Relaxed crystal structures

LuBiO3 (R3c), relaxed in r2SCAN+rVV10:
{"group": "R3c", "cell": {"a": 5.924, "c": 14.694}, "sites": [["Lu", "6a", 0, 0, 0], ["Bi", "6a", 0, 0, 0.216], ["O", "18b", 0.0373, 0.4202, 0.2754]]}

SrYGa3O7 (Cmm2), relaxed in r2SCAN+rVV10:
{"group": "Cmm2", "cell": {"a": 11.042, "b": 11.309, "c": 5.218}, "sites": [["Sr", "4e", 0, 0.1616, 0], ["Y", "4d", 0.341, 0, 0.0233], ["Ga", "4c", 0.25, 0.25, 0.4991], ["Ga", "4d", 0.1513, 0, 0.4732], ["Ga", "4e", 0, 0.3598, 0.5428], ["O", "2a", 0, 0, 0.3361], ["O", "2b", 0, 0.5, 0.726], ["O", "4d", 0.1604, 0, 0.8153], ["O", "4e", 0, 0.3758, 0.1984], ["O", "8f", 0.1271, 0.291, 0.7131], ["O", "8f", 0.2235, 0.122, 0.2878]]}

Pb3O2Se (Cmcm), relaxed in r2SCAN+rVV10:
{"group": "Cmcm", "cell": {"a": 8.325, "b": 11.569, "c": 5.886}, "sites": [["Pb", "4c", 0, 0.1065, 0.25], ["Pb", "8g", 0.2161, 0.3776, 0.25], ["O", "8e", 0.1699, 0, 0], ["Se", "4c", 0, 0.7289, 0.25]]}

Pb3O2Se (Cmcm), relaxed in r2SCAN:
{"group": "Cmcm", "cell": {"a": 8.435, "b": 11.896, "c": 5.921}, "sites": [["Pb", "4c", 0, 0.1041, 0.25], ["Pb", "8g", 0.2204, 0.38, 0.25], ["O", "8e", 0.1695, 0, 0], ["Se", "4c", 0, 0.738, 0.25]]}

ZrW4O12 (I4/mmm), relaxed in r2SCAN+rVV10:
{"group": "I4/mmm", "cell": {"a": 7.587, "c": 7.273}, "sites": [["Zr", "2a", 0, 0, 0], ["W", "8f", 0.25, 0.25, 0.25], ["O", "8h", 0.2998, 0.2998, 0], ["O", "16n", 0, 0.2439, 0.1865]]}

ZrW4O12 (P21/c), relaxed in r2SCAN+rVV10:
{"group": "P2_1/c", "cell": {"a": 9.614, "b": 4.772, "c": 9.961, "beta": 118.66}, "sites": [["Zr", "2a", 0, 0, 0], ["W", "4e", 0.1908, 0.0079, 0.3508], ["W", "4e", 0.3385, -0.0117, 0.6507], ["O", "4e", 0.9825, 0.1916, 0.1773], ["O", "4e", 0.1927, 0.7835, 0.1771], ["O", "4e", 0.1417, 0.1757, 0.5034], ["O", "4e", 0.3427, 0.7456, 0.4989], ["O", "4e", 0.3, 0.2293, 0.818], ["O", "4e", 0.51, 0.7396, 0.8085]]}

Sr3Nb2O8 (R-3), relaxed in r2SCAN+rVV10:
{"group": "R-3", "cell": {"a": 5.869, "c": 20.087}, "sites": [["Sr", "3a", 0, 0, 0], ["Sr", "6c", 0, 0, 0.1954], ["Nb", "6c", 0, 0, 0.4056], ["O", "6c", 0, 0, 0.3152], ["O", "18f", 0.2258, 0.8985, 0.1013]]}
